Relaxed structures from a DFT study of B on Mg's site next to B on Mg's site in MgO (Fm-3m)

They can include metastable forms and reference structures, such as a clean host or a free molecule. Learned potentials proposed many of the starting structures, and made any amorphous part.

A periodic cell (B2Mg78O80, charge +2), relaxed in HSE06:
160
Lattice="4.2019 8.4039 -8.4039 8.4039 8.4039 4.2019 8.4039 -8.4039 4.2019" pbc="T T T"
Mg 4.104 6.333 -6.365
O 6.218 6.28 -6.362
O 8.418 4.202 -6.295
Mg 6.299 8.398 -6.305
O 8.399 8.4 -6.296
Mg 8.406 10.511 -6.301
O 8.487 12.629 -6.244
O 6.257 4.191 -4.256
O 12.297 14.914 -4.283
O 8.432 2.066 -4.215
O 12.591 2.114 -4.207
Mg 10.501 2.198 -4.205
O 2.123 4.186 -4.192
Mg 8.389 4.208 -4.219
O 10.501 4.218 -4.204
Mg 12.614 4.214 -4.196
O 4.197 6.261 -4.229
Mg 6.271 6.288 -4.24
O 8.38 6.299 -4.225
Mg 10.495 6.292 -4.208
O 12.608 6.287 -4.2
Mg 12.608 8.308 -4.199
O 6.285 8.394 -4.22
Mg 8.368 8.377 -4.211
O 10.518 8.391 -4.197
Mg 10.388 10.378 -4.208
O 8.394 10.519 -4.202
Mg 4.193 4.201 -4.085
O 12.558 10.773 -4.113
O 10.812 12.399 -4.122
B 12.057 12.013 -3.681
O 12.525 12.53 -2.462
Mg 14.73 12.604 -2.185
Mg 10.498 -0.062 -2.061
Mg 6.305 -0.005 -2.098
O 8.423 -0.006 -2.128
O 12.59 0.008 -2.127
O 2.107 2.104 -2.087
Mg 4.209 2.096 -2.077
O 6.305 2.11 -2.105
Mg 8.41 2.081 -2.115
O 10.504 2.061 -2.148
Mg 12.595 2.109 -2.088
O 14.709 2.105 -2.108
O 4.209 4.208 -2.066
Mg 6.308 4.193 -2.105
O 8.392 4.199 -2.127
Mg 10.501 4.204 -2.104
O 12.596 4.196 -2.105
Mg 14.691 4.205 -2.09
O 6.294 6.297 -2.136
Mg 8.401 6.302 -2.129
O 10.494 6.303 -2.108
Mg 12.599 6.285 -2.095
O 14.691 6.303 -2.109
O 8.396 8.402 -2.116
Mg 10.489 8.384 -2.088
O 12.598 8.399 -2.118
Mg 14.709 8.397 -2.103
Mg 8.391 10.501 -2.099
O 10.512 10.493 -2.095
O 14.685 10.509 -2.105
Mg 16.803 10.513 -2.099
Mg 16.782 6.306 -2.017
Mg 12.62 10.394 -1.99
Mg 10.405 12.675 -2.034
B 19.455 6.896 -0.522
Mg 6.31 6.304 -0.117
O 18.954 8.136 -0.089
Mg 6.319 -2.091 -0.009
O 8.4 -2.096 0.023
Mg 10.495 -2.094 0.035
O 2.109 -0.013 -0.001
Mg 4.219 0.001 0.005
O 6.316 0.012 0.002
Mg 8.406 0.001 0.002
O 10.502 0.009 0.024
Mg 12.594 -0.004 -0.003
Mg 0.115 0.128 0.006
Mg 2.135 2.128 0.009
O 4.218 2.112 0.018
Mg 6.313 2.106 0.002
O 8.404 2.092 -0.024
Mg 10.5 2.101 -0.003
O 12.591 2.089 -0.002
Mg 14.688 2.1 -0.005
Mg 4.232 4.217 0.038
O 6.306 4.245 0.026
Mg 8.412 4.196 -0.035
O 10.507 4.198 -0.023
Mg 12.588 4.193 0.009
O 14.676 4.185 -0.007
Mg 16.727 4.254 0.01
O 8.38 6.32 -0.011
Mg 10.514 6.289 -0.013
O 12.59 6.305 0.001
Mg 14.665 6.3 0.013
O 16.675 6.285 0.008
Mg 16.766 8.331 -0.005
Mg 8.414 8.407 -0.01
O 10.507 8.4 0.003
Mg 12.601 8.383 0.028
O 14.68 8.42 -0.008
Mg 10.493 10.502 0.01
O 12.6 10.53 0.005
Mg 14.718 10.501 0.003
O 8.41 4.219 1.977
Mg 8.502 6.234 2.034
Mg 6.307 -4.183 2.095
O 8.413 -4.201 2.107
Mg 10.506 -4.2 2.129
Mg 4.216 -2.103 2.09
O 6.311 -2.095 2.105
Mg 8.405 -2.102 2.104
O 10.514 -2.097 2.127
Mg 12.599 -2.092 2.105
Mg 6.311 -0.007 2.088
O 8.403 0.04 2.148
Mg 10.497 0.021 2.115
O 12.602 -0.008 2.105
Mg 14.698 0.006 2.077
O 6.317 2.093 2.127
O 10.484 2.108 2.128
Mg 12.601 2.107 2.098
O 14.706 2.095 2.095
Mg 8.409 2.163 2.06
Mg 10.472 4.191 2.149
O 12.614 4.199 2.09
Mg 14.696 4.212 2.094
O 16.809 4.198 2.08
O 10.502 6.308 2.122
Mg 12.615 6.294 2.108
O 14.696 6.306 2.112
Mg 16.839 6.315 2.053
O 8.395 8.417 2.094
Mg 10.515 8.408 2.098
O 12.605 8.41 2.106
Mg 6.398 4.173 2.163
O 18.901 6.287 2.225
O 6.382 6.379 2.461
O 10.526 -4.197 4.225
Mg 10.518 -2.106 4.219
O 10.474 0.036 4.215
Mg 12.592 0.005 4.199
O 14.711 -0.024 4.197
O 12.631 2.086 4.21
Mg 14.71 2.122 4.174
O 16.804 2.106 4.198
Mg 10.545 2.175 4.206
O 10.635 4.221 4.194
Mg 12.645 4.205 4.189
O 14.72 4.201 4.201
Mg 16.797 4.216 4.215
Mg 10.584 6.252 4.192
O 12.634 6.32 4.209
O 12.649 -2.089 4.256
Mg 14.691 0.112 6.191
O 12.625 -0.004 6.306
O 14.713 2.107 6.32
Mg 16.821 2.121 6.29

A periodic cell (B2Mg78O80), relaxed in HSE06:
160
Lattice="4.2019 8.4039 -8.4039 8.4039 8.4039 4.2019 8.4039 -8.4039 4.2019" pbc="T T T"
O 6.306 6.285 -6.298
Mg 8.388 6.285 -6.299
Mg 4.133 6.375 -6.297
Mg 6.312 8.394 -6.303
O 8.394 8.398 -6.294
Mg 10.535 2.056 -4.206
O 2.098 4.184 -4.182
Mg 4.197 4.208 -4.203
O 6.307 4.203 -4.184
Mg 8.407 4.19 -4.186
O 10.509 4.212 -4.216
O 4.155 6.347 -4.197
Mg 6.277 6.322 -4.208
O 8.395 6.301 -4.191
Mg 10.496 6.319 -4.221
O 12.605 6.307 -4.198
O 6.28 8.442 -4.194
Mg 8.389 8.405 -4.195
O 10.482 8.407 -4.186
Mg 12.58 8.391 -4.173
O 8.405 10.511 -4.201
Mg 10.484 10.51 -4.18
O 12.601 10.499 -4.176
O 10.515 12.593 -4.214
Mg 12.595 12.62 -4.181
Mg 12.55 -0.005 -4.148
O 8.458 2.105 -4.149
Mg 12.668 2.069 -2.19
Mg 10.543 4.325 -2.19
O 8.281 0.004 -2.065
O 12.729 0.028 -2.097
O 2.101 2.102 -2.102
Mg 4.204 2.106 -2.099
O 6.324 2.108 -2.056
O 14.733 2.127 -2.107
O 4.212 4.207 -2.101
Mg 6.322 4.184 -2.096
O 8.432 4.184 -2.068
Mg 14.733 4.223 -2.117
O 12.667 4.273 -2.138
O 6.298 6.304 -2.103
Mg 8.39 6.31 -2.102
O 10.508 6.334 -2.102
Mg 12.639 6.333 -2.112
O 14.733 6.321 -2.095
O 8.391 8.409 -2.099
Mg 10.497 8.42 -2.098
O 12.608 8.412 -2.094
Mg 14.733 8.409 -2.071
Mg 8.394 10.511 -2.101
O 10.502 10.502 -2.093
Mg 12.609 10.509 -2.075
O 14.72 10.506 -2.076
Mg 16.82 10.495 -2.084
Mg 10.507 12.594 -2.096
O 12.622 12.592 -2.09
Mg 14.697 12.61 -2.084
O 16.798 12.59 -2.098
Mg 8.534 2.013 -2.05
O 10.665 2.373 -1.934
B 10.949 2.573 -0.486
Mg 12.475 0.045 -0.09
O 12.465 2.254 -0.14
O 10.641 4.091 -0.107
O 18.924 8.429 -0.126
Mg 6.281 -2.121 -0.008
O 8.395 -2.117 0.012
Mg 10.477 -2.108 -0.045
Mg 8.339 -0.089 -0.029
O 2.109 -0.007 -0.017
Mg 4.185 -0.013 0.002
O 6.269 -0.011 0.026
Mg 2.112 2.095 -0.016
O 4.199 2.101 0.002
Mg 6.26 2.074 0.013
Mg 14.748 2.119 -0.028
Mg 4.211 4.207 -0.006
O 6.34 4.166 0.003
Mg 8.43 4.175 -0.004
O 14.728 4.215 -0.007
Mg 16.832 4.227 0.009
Mg 12.701 4.3 -0.037
Mg 6.31 6.297 -0.007
O 8.439 6.274 -0.011
O 12.612 6.327 -0.004
Mg 14.748 6.339 0.014
O 16.825 6.316 0.007
Mg 10.523 6.356 -0.015
Mg 8.399 8.411 -0.006
O 10.508 8.413 -0.004
Mg 12.617 8.421 0.005
O 14.709 8.417 0.003
Mg 10.503 10.509 0.008
O 12.615 10.507 0.015
Mg 14.735 10.499 0.037
Mg 18.917 6.38 0.076
Mg 16.893 8.412 0.084
O 8.541 1.962 0.152
O 10.343 0.168 0.27
B 10.058 1.616 0.471
O 10.364 1.995 1.987
Mg 6.296 -4.212 2.097
O 8.399 -4.203 2.098
Mg 10.506 -4.202 2.096
O 6.28 -2.117 2.099
Mg 8.386 -2.114 2.111
O 10.497 -2.114 2.11
Mg 12.6 -2.093 2.087
Mg 6.278 -0.021 2.114
O 12.573 0.032 2.076
Mg 14.678 0.009 2.078
Mg 4.202 2.109 2.101
O 6.286 2.097 2.106
Mg 12.573 2.099 2.066
O 14.663 2.109 2.059
O 4.215 4.215 2.095
Mg 6.305 4.22 2.11
O 8.427 4.177 2.076
Mg 10.498 4.178 2.078
O 12.576 4.175 2.072
Mg 14.716 4.211 2.097
O 16.793 4.186 2.101
O 18.907 6.179 2.126
O 6.317 6.293 2.074
Mg 8.398 6.308 2.102
O 10.505 6.269 2.065
Mg 12.6 6.303 2.103
O 14.684 6.288 2.103
Mg 16.874 6.36 2.102
O 8.419 8.4 2.073
Mg 10.493 8.407 2.106
O 12.599 8.403 2.102
Mg 14.694 8.404 2.103
Mg 10.464 -0.089 2.222
O 8.34 -0.037 2.169
Mg 8.31 2.069 2.197
O 8.408 -6.291 4.186
Mg 8.419 -4.191 4.191
O 10.521 -4.2 4.191
Mg 10.515 -2.117 4.221
O 12.614 -2.096 4.19
O 10.498 0.001 4.23
Mg 12.611 0.003 4.204
O 14.703 0.003 4.18
O 12.564 2.098 4.164
Mg 14.692 2.104 4.186
O 16.795 2.1 4.19
O 10.495 4.165 4.173
Mg 12.59 4.19 4.196
O 14.688 4.194 4.19
Mg 16.805 4.197 4.193
O 8.408 6.299 4.199
Mg 10.488 6.3 4.206
O 12.585 6.284 4.196
Mg 10.484 2.087 4.263
Mg 12.633 -2.078 6.314
O 12.607 0.013 6.288
Mg 14.713 0 6.286
O 14.703 2.117 6.273
Mg 16.803 2.095 6.293

A periodic cell (B2Mg78O80, charge -1, net moment 1 μB), relaxed in HSE06:
160
Lattice="4.2019 8.4039 -8.4039 8.4039 8.4039 4.2019 8.4039 -8.4039 4.2019" pbc="T T T"
O 6.327 6.297 -6.273
Mg 8.413 6.306 -6.283
Mg 4.154 6.368 -6.278
Mg 8.404 10.505 -6.293
Mg 6.242 8.382 -6.217
B 12.061 0.556 -4.203
O 12.467 2.001 -4.201
O 8.379 2.117 -4.205
Mg 10.382 2.251 -4.204
O 2.101 4.186 -4.18
Mg 4.184 4.208 -4.198
O 6.292 4.195 -4.195
Mg 8.368 4.223 -4.204
O 10.496 4.233 -4.205
Mg 12.588 4.229 -4.198
Mg 6.285 6.299 -4.183
O 8.405 6.301 -4.199
Mg 10.504 6.313 -4.203
O 6.326 8.404 -4.15
Mg 8.4 8.41 -4.201
O 10.505 8.4 -4.212
O 8.392 10.499 -4.217
Mg 10.506 10.505 -4.212
O 10.529 12.497 -4.213
Mg 12.557 12.647 -4.206
O 4.21 6.273 -4.127
Mg 10.519 12.694 -2.177
O 8.438 0.011 -2.12
Mg 10.568 -0.044 -2.076
O 2.067 2.063 -2.075
Mg 4.186 2.083 -2.098
O 6.296 2.086 -2.095
Mg 8.406 2.092 -2.088
O 10.496 2.125 -2.074
O 14.674 2.068 -2.122
O 4.185 4.17 -2.076
Mg 6.292 4.185 -2.094
O 8.4 4.189 -2.115
Mg 10.503 4.205 -2.078
O 12.598 4.176 -2.115
Mg 14.706 4.2 -2.091
O 6.302 6.288 -2.101
Mg 8.406 6.287 -2.118
O 10.517 6.297 -2.117
Mg 12.611 6.303 -2.105
O 14.692 6.299 -2.119
O 8.417 8.404 -2.137
Mg 10.522 8.41 -2.122
O 12.615 8.406 -2.116
Mg 14.716 8.398 -2.097
Mg 8.421 10.541 -2.137
O 10.515 10.503 -2.111
Mg 12.598 10.521 -2.117
O 14.706 10.51 -2.101
O 12.613 12.642 -2.12
Mg 14.695 12.611 -2.093
Mg 12.581 2.043 -2.012
Mg 16.886 6.312 -2.045
O 12.607 0.004 -1.781
O 8.422 6.274 -0.069
Mg 8.401 8.398 -0.13
O 10.54 8.405 -0.058
Mg 6.332 -2.102 -0.02
O 8.397 -2.101 0.019
Mg 10.505 -2.101 0.035
O 2 -0.137 0.003
Mg 4.24 -0.019 0
O 6.312 -0.002 -0.007
Mg 8.417 -0.006 0.004
Mg 2.071 2.067 0.007
O 4.159 2.055 0.006
Mg 6.303 2.104 0.012
O 8.398 2.108 0.011
Mg 10.495 2.099 0.023
Mg 14.711 2.114 0.016
Mg 4.2 4.193 0.018
O 6.293 4.177 -0.011
Mg 8.391 4.21 0.003
O 10.504 4.204 0.004
Mg 12.607 4.201 0.009
O 14.696 4.195 -0.011
Mg 16.884 4.283 -0.013
Mg 6.304 6.299 -0.028
Mg 10.501 6.301 -0.016
O 12.609 6.301 -0.015
Mg 14.705 6.305 -0.012
O 16.694 6.333 -0.012
Mg 12.607 8.41 -0.018
O 14.69 8.423 -0.003
Mg 16.845 8.359 -0.006
O 19.048 8.704 -0.003
Mg 10.5 10.515 -0.039
O 12.599 10.512 -0.001
Mg 14.7 10.5 -0.001
O 10.474 0.018 0.074
Mg 12.587 -0.007 0.129
O 12.601 2.133 0.058
O 8.409 8.409 1.78
O 6.323 6.324 1.961
Mg 16.896 6.32 2.026
Mg 10.446 8.382 2.014
O 4.205 -4.198 2.101
Mg 6.31 -4.194 2.074
O 8.397 -4.228 2.118
Mg 10.489 -4.225 2.109
O 6.304 -2.099 2.102
Mg 8.404 -2.102 2.103
O 10.492 -2.116 2.129
Mg 12.597 -2.125 2.128
O 4.181 -0.008 2.087
Mg 6.309 0.003 2.1
O 8.396 0 2.117
Mg 10.489 0.006 2.129
O 12.593 0.003 2.136
Mg 14.706 0.007 2.099
O 6.299 2.085 2.085
Mg 8.391 2.116 2.113
O 10.496 2.117 2.118
Mg 12.604 2.121 2.118
O 14.71 2.12 2.096
O 4.197 4.197 2.095
O 8.41 4.239 2.118
Mg 10.496 4.213 2.095
O 12.61 4.217 2.112
Mg 14.728 4.224 2.08
O 16.822 4.228 2.078
O 10.532 6.301 2.075
Mg 12.619 6.308 2.076
O 14.7 6.316 2.102
Mg 8.356 6.368 2.076
O 12.582 8.401 2.111
Mg 14.722 8.396 2.086
Mg 6.311 4.282 2.159
O 18.933 6.329 2.24
O 14.685 0.016 4.138
O 16.812 2.137 4.139
O 10.463 -4.251 4.209
O 8.4 -2.104 4.2
Mg 10.512 -2.106 4.218
O 12.586 -2.116 4.197
Mg 8.41 0.006 4.204
O 10.511 0.002 4.213
Mg 12.617 -0.009 4.21
O 8.42 2.095 4.2
Mg 10.5 2.108 4.206
O 12.606 2.106 4.203
Mg 14.715 2.099 4.178
O 10.525 4.187 4.206
Mg 12.639 4.18 4.199
O 14.717 4.21 4.189
Mg 16.825 4.215 4.173
Mg 10.657 6.186 4.203
O 12.642 6.3 4.206
O 8.704 6.444 4.202
B 8.958 7.86 4.202
Mg 16.785 2.044 6.213
O 12.637 0.011 6.318
Mg 14.771 -0.046 6.276
Mg 12.609 2.095 6.292
O 14.701 2.129 6.273

A periodic cell (B2Mg78O80, charge +2), relaxed in DD-r2SCAN (33.3% exact exchange):
160
Lattice="4.1658 8.3316 -8.3316 8.3316 8.3316 4.1658 8.3316 -8.3316 4.1658" pbc="T T T"
O 6.168 6.227 -6.304
Mg 4.073 6.276 -6.307
O 8.344 4.165 -6.241
Mg 6.246 8.326 -6.25
O 8.327 8.328 -6.242
Mg 8.333 10.42 -6.247
O 8.411 12.519 -6.192
O 8.36 2.048 -4.178
O 12.484 2.096 -4.17
Mg 10.411 2.173 -4.168
O 2.105 4.151 -4.155
O 6.205 4.154 -4.218
Mg 8.318 4.17 -4.182
O 10.411 4.18 -4.168
Mg 12.505 4.177 -4.16
O 4.161 6.207 -4.192
Mg 6.22 6.235 -4.201
O 8.309 6.244 -4.187
Mg 10.405 6.237 -4.171
O 12.499 6.235 -4.163
Mg 12.499 8.241 -4.162
O 6.232 8.322 -4.183
Mg 8.298 8.306 -4.174
O 10.427 8.319 -4.16
Mg 10.301 10.29 -4.172
O 8.323 10.428 -4.164
O 12.196 14.78 -4.244
Mg 4.158 4.165 -4.055
O 12.448 10.677 -4.078
O 10.715 12.298 -4.087
B 11.958 11.917 -3.653
O 12.418 12.423 -2.434
Mg 14.603 12.495 -2.163
Mg 6.252 -0.005 -2.079
O 8.35 -0.006 -2.108
O 12.483 0.007 -2.109
O 10.414 2.044 -2.127
O 2.088 2.085 -2.069
Mg 4.173 2.078 -2.059
O 6.251 2.091 -2.086
Mg 8.338 2.064 -2.096
Mg 12.489 2.091 -2.069
O 14.583 2.087 -2.089
Mg 6.253 4.158 -2.086
O 8.321 4.162 -2.107
Mg 10.412 4.167 -2.085
O 12.489 4.16 -2.086
Mg 14.567 4.168 -2.071
O 6.241 6.243 -2.115
Mg 8.329 6.247 -2.109
O 10.404 6.248 -2.089
Mg 12.492 6.231 -2.077
O 14.566 6.249 -2.089
O 8.325 8.329 -2.096
Mg 10.4 8.311 -2.07
O 12.49 8.327 -2.098
Mg 14.583 8.324 -2.084
Mg 8.319 10.41 -2.08
O 10.423 10.404 -2.077
O 14.559 10.418 -2.086
Mg 16.659 10.422 -2.081
Mg 10.408 -0.06 -2.043
O 4.173 4.172 -2.05
Mg 16.639 6.251 -2.001
Mg 12.512 10.306 -1.974
Mg 10.316 12.565 -2.017
B 19.284 6.829 -0.511
Mg 6.256 6.25 -0.11
O 18.794 8.07 -0.086
Mg 6.264 -2.074 -0.008
O 8.329 -2.079 0.022
Mg 10.405 -2.076 0.034
O 2.09 -0.013 0
Mg 4.181 0 0.005
O 6.261 0.011 0.002
Mg 8.334 0.001 0.003
O 10.413 0.008 0.023
Mg 12.487 -0.004 -0.002
Mg 0.112 0.125 0.007
Mg 2.115 2.109 0.009
O 4.181 2.093 0.018
Mg 6.258 2.087 0.003
O 8.332 2.075 -0.022
Mg 10.411 2.082 -0.002
O 12.484 2.071 -0.001
Mg 14.563 2.083 -0.004
Mg 4.194 4.18 0.036
O 6.252 4.207 0.027
Mg 8.34 4.159 -0.033
O 10.416 4.162 -0.021
Mg 12.481 4.157 0.009
O 14.553 4.151 -0.006
Mg 16.591 4.216 0.011
Mg 10.423 6.235 -0.012
Mg 14.542 6.245 0.013
O 16.54 6.231 0.008
O 8.309 6.264 -0.009
O 12.483 6.25 0.001
Mg 8.341 8.335 -0.01
O 10.416 8.328 0.003
Mg 12.493 8.311 0.027
O 14.555 8.345 -0.007
Mg 16.623 8.261 -0.003
Mg 10.403 10.411 0.011
O 12.492 10.437 0.006
Mg 14.592 10.41 0.004
Mg 8.337 2.143 2.045
O 8.337 4.182 1.966
Mg 8.428 6.181 2.018
Mg 16.693 6.26 2.038
O 8.341 -4.165 2.09
Mg 10.416 -4.164 2.111
Mg 6.253 -4.148 2.078
Mg 4.177 -2.086 2.072
O 6.256 -2.077 2.087
Mg 8.333 -2.084 2.086
O 10.424 -2.079 2.108
Mg 12.492 -2.075 2.087
Mg 6.256 -0.008 2.07
O 8.331 0.039 2.128
Mg 10.407 0.019 2.097
O 12.494 -0.008 2.087
Mg 14.572 0.005 2.06
O 6.262 2.076 2.11
O 10.395 2.089 2.109
Mg 12.493 2.088 2.08
O 14.58 2.077 2.078
Mg 6.34 4.138 2.142
Mg 10.383 4.155 2.129
O 12.505 4.163 2.074
Mg 14.57 4.175 2.077
O 16.664 4.161 2.065
Mg 12.506 6.24 2.09
O 10.412 6.254 2.102
O 14.571 6.252 2.093
O 8.322 8.342 2.078
Mg 10.426 8.336 2.081
O 12.497 8.338 2.089
O 18.74 6.232 2.2
O 6.326 6.323 2.435
Mg 14.583 2.103 4.139
O 10.435 -4.161 4.188
Mg 10.427 -2.087 4.183
O 12.54 -2.072 4.219
O 10.385 0.035 4.179
Mg 12.484 0.005 4.163
O 14.584 -0.023 4.161
O 12.521 2.069 4.174
O 16.66 2.087 4.163
Mg 10.453 2.154 4.17
O 10.536 4.183 4.159
Mg 12.535 4.169 4.154
O 14.593 4.164 4.165
Mg 16.653 4.18 4.179
Mg 10.485 6.199 4.155
O 12.523 6.264 4.173
Mg 14.564 0.109 6.14
Mg 16.677 2.103 6.237
O 12.518 -0.004 6.253
O 14.587 2.088 6.265

A periodic cell (B2Mg78O80), relaxed in DD-r2SCAN (33.3% exact exchange):
160
Lattice="4.1658 8.3316 -8.3316 8.3316 8.3316 4.1658 8.3316 -8.3316 4.1658" pbc="T T T"
Mg 6.259 8.321 -6.251
O 6.252 6.231 -6.245
Mg 8.317 6.231 -6.246
Mg 4.098 6.319 -6.245
O 8.323 8.324 -6.241
Mg 10.445 2.036 -4.164
Mg 4.161 4.172 -4.168
Mg 8.335 4.153 -4.153
O 10.42 4.175 -4.181
O 8.324 6.246 -4.156
O 4.122 6.289 -4.162
Mg 6.223 6.265 -4.173
Mg 10.407 6.264 -4.185
O 12.497 6.252 -4.163
Mg 8.317 8.332 -4.16
O 10.394 8.334 -4.152
O 6.226 8.367 -4.159
O 8.333 10.418 -4.166
O 10.425 12.483 -4.178
Mg 12.443 -0.006 -4.115
O 8.384 2.086 -4.116
O 2.081 4.148 -4.148
O 6.254 4.166 -4.15
Mg 12.473 8.318 -4.137
Mg 10.394 10.418 -4.145
O 12.493 10.408 -4.141
Mg 12.487 12.51 -4.146
Mg 12.561 2.049 -2.173
Mg 10.452 4.287 -2.173
O 12.619 0.027 -2.081
O 2.085 2.082 -2.085
Mg 4.169 2.086 -2.082
O 14.607 2.106 -2.09
Mg 6.268 4.148 -2.079
O 8.361 4.147 -2.052
O 4.177 4.169 -2.083
O 12.556 4.232 -2.119
Mg 14.607 4.185 -2.1
O 6.245 6.248 -2.086
Mg 8.319 6.254 -2.085
O 10.419 6.278 -2.086
Mg 12.531 6.277 -2.094
O 14.606 6.264 -2.078
O 8.319 8.335 -2.082
Mg 10.408 8.346 -2.081
O 12.5 8.339 -2.076
Mg 14.606 8.336 -2.054
Mg 8.322 10.419 -2.084
O 10.412 10.41 -2.075
Mg 12.502 10.418 -2.058
O 14.594 10.414 -2.06
Mg 16.676 10.404 -2.067
Mg 10.417 12.485 -2.079
O 12.513 12.483 -2.073
Mg 14.571 12.5 -2.068
O 16.655 12.481 -2.082
O 8.212 0.002 -2.047
Mg 8.457 1.995 -2.036
O 6.271 2.088 -2.04
O 10.573 2.349 -1.925
B 10.857 2.548 -0.486
Mg 12.373 0.041 -0.09
O 12.366 2.232 -0.139
O 10.549 4.06 -0.107
O 18.761 8.354 -0.124
Mg 6.228 -2.104 -0.009
O 8.322 -2.1 0.011
Mg 10.388 -2.084 -0.046
Mg 8.266 -0.091 -0.03
O 2.092 -0.008 -0.017
Mg 4.15 -0.013 0.001
O 6.216 -0.012 0.024
Mg 2.095 2.076 -0.017
O 4.165 2.081 0.001
Mg 6.212 2.055 0.012
Mg 14.618 2.1 -0.029
O 6.286 4.13 0.003
Mg 8.358 4.138 -0.004
Mg 4.176 4.168 -0.007
O 14.602 4.177 -0.007
Mg 16.688 4.188 0.008
Mg 12.592 4.261 -0.036
Mg 6.257 6.241 -0.007
O 8.366 6.219 -0.012
Mg 10.433 6.296 -0.015
O 12.505 6.271 -0.005
Mg 14.621 6.282 0.012
O 16.68 6.26 0.006
Mg 8.328 8.336 -0.006
O 10.418 8.339 -0.005
Mg 12.509 8.347 0.004
O 14.583 8.343 0.002
Mg 10.413 10.417 0.007
O 12.507 10.415 0.014
Mg 14.609 10.408 0.035
O 8.462 1.946 0.149
Mg 18.755 6.323 0.074
Mg 16.747 8.338 0.081
O 10.255 0.158 0.265
B 9.971 1.597 0.465
O 10.278 1.977 1.975
Mg 12.466 2.079 2.049
O 14.538 2.089 2.042
O 10.416 6.214 2.047
Mg 6.243 -4.177 2.078
O 8.328 -4.169 2.079
Mg 10.417 -4.167 2.076
O 6.228 -2.099 2.08
Mg 8.315 -2.097 2.091
O 10.407 -2.097 2.092
Mg 12.492 -2.077 2.068
Mg 6.225 -0.022 2.095
O 8.272 -0.036 2.148
O 12.465 0.029 2.059
Mg 14.553 0.007 2.06
Mg 4.167 2.089 2.082
O 6.233 2.077 2.088
O 8.355 4.139 2.058
Mg 10.409 4.141 2.06
O 12.469 4.139 2.052
O 16.649 4.149 2.082
O 4.18 4.176 2.076
Mg 6.251 4.182 2.091
Mg 14.591 4.174 2.079
O 18.744 6.127 2.107
O 6.263 6.237 2.057
Mg 12.493 6.248 2.084
O 14.559 6.233 2.084
Mg 8.327 6.252 2.084
Mg 16.728 6.303 2.083
O 8.347 8.327 2.055
Mg 10.404 8.333 2.087
O 12.491 8.33 2.083
Mg 14.567 8.33 2.083
Mg 10.377 -0.09 2.203
Mg 8.24 2.051 2.178
O 8.338 -6.238 4.149
O 14.577 0.001 4.143
O 12.458 2.079 4.129
Mg 14.567 2.085 4.15
O 10.406 4.129 4.136
Mg 8.348 -4.157 4.153
O 10.431 -4.165 4.154
Mg 10.425 -2.101 4.184
O 12.506 -2.08 4.154
O 10.408 -0.001 4.193
Mg 12.503 0.001 4.168
Mg 10.395 2.068 4.222
O 16.651 2.08 4.153
Mg 12.483 4.152 4.16
O 14.562 4.156 4.154
Mg 16.662 4.16 4.157
O 8.337 6.243 4.161
Mg 10.398 6.244 4.169
O 12.479 6.229 4.159
O 12.499 0.011 6.234
Mg 14.587 -0.001 6.231
O 14.577 2.097 6.22
Mg 16.659 2.075 6.239
Mg 12.525 -2.063 6.259
